Relaxed surfaces of HgVO3 (P-1)

Miller indices refer to the conventional cell with roughly a = 3.6 Å, b = 4.7 Å, c = 8.7 Å, alpha = 87.8°, beta = 77.3°, gamma = 89.6°. A slab's termination, or an adsorbate's site, needn't be the most stable one. Unless it was free, the lattice is the bulk crystal's, which may come from another functional.

A (1-11) slab (10 Hg, 30 O and 10 V atoms), relaxed in r2SCAN+rVV10:
50
Lattice="5.8878 0 0 -0.753 8.5736 0 0 0 27.4011" pbc="T T F"
O 2.958 2.169 7.226
O 2.021 7.728 7.249
O 4.687 7.066 7.433
Hg 4.655 3.343 7.618
V 2.509 0.712 8.03
Hg 0.967 4.571 8.026
O 2.933 5.288 8.247
V 3.375 6.981 8.305
O 1.054 0.916 8.739
O 3.78 0.318 9.178
O 1.009 6.573 10.034
O 4.124 6.991 10.08
Hg 1.084 2.614 10.7
Hg 3.303 3.859 10.846
O 5.251 4.694 10.849
V 4.51 0.163 10.917
O 5.031 1.799 10.968
V -0.235 6.359 11.02
O 3.222 0.088 11.874
O -0.693 8.091 11.889
O 3.229 5.751 12.809
O 0.498 6.286 12.761
O 1.486 3.982 13.647
V 0.01 8.026 13.639
Hg 3.167 1.96 13.686
Hg 5.427 3.124 13.715
O 1.22 1.101 13.754
V 1.943 5.631 13.762
O 1.455 7.371 14.641
O 4.612 7.906 14.592
O 5.372 4.995 15.527
O 2.647 5.566 15.512
O 3.563 3.285 16.434
V 2.189 7.298 16.381
V 4.084 4.921 16.484
O 3.343 0.39 16.552
Hg 5.291 1.224 16.555
Hg 1.622 2.47 16.701
O 3.717 6.666 17.321
O 0.944 7.084 17.367
O 4.814 4.765 18.223
O 1.652 4.168 18.663
V 4.466 6.676 19.096
O 4.908 8.369 19.154
Hg 1.739 0.512 19.375
V 0.197 4.372 19.371
Hg 3.939 1.741 19.783
O 3.154 6.592 19.968
O -0.252 2.915 20.176
O -0.067 5.929 20.153

A (10-1) slab (10 Hg, 30 O and 10 V atoms), relaxed in r2SCAN+rVV10:
50
Lattice="4.6637 0 0 0.3613 10.0567 0 0 0 28.8649" pbc="T T F"
O 4.687 1.821 7.363
O 4.729 4.586 7.769
Hg 1.705 5.796 8.214
O 2.191 0.371 8.426
V 0.59 0.55 8.439
Hg 3.401 7.682 8.434
O 0.343 8.996 8.517
V 4.217 3.165 8.553
O 2.616 3.281 8.571
O 0.081 1.573 9.815
O 4.707 3.897 10.309
O 4.788 6.636 10.65
Hg 1.7 7.948 11.145
O 2.635 5.351 11.427
V 0.564 2.393 11.471
V 4.232 5.241 11.511
O 2.161 2.268 11.574
Hg 3.425 9.767 11.663
O 4.612 1.023 12.329
O 4.75 3.7 12.67
O 4.689 5.954 13.237
O 4.785 8.622 13.665
Hg 1.695 9.933 14.275
O 2.182 4.287 14.443
V 0.583 4.403 14.374
O 2.613 7.348 14.422
V 4.212 7.232 14.491
Hg 3.101 1.703 14.59
O 4.674 3.013 15.2
O 4.77 5.681 15.628
O 4.709 7.935 16.195
O 4.486 0.556 16.536
Hg 1.37 1.868 17.202
O 2.634 9.367 17.291
O 2.161 6.285 17.437
V 0.564 6.394 17.354
V 4.231 9.242 17.394
Hg 3.096 3.687 17.72
O 4.671 5 18.215
O 4.752 7.739 18.556
O 4.354 0.006 19.049
O 4.452 2.64 20.348
O 2.179 8.355 20.293
V 0.579 8.47 20.312
V 3.845 1.029 20.425
O 2.244 1.207 20.438
Hg 1.394 3.953 20.431
Hg 3.09 5.839 20.651
O 4.73 7.049 21.096
O 4.773 9.814 21.502
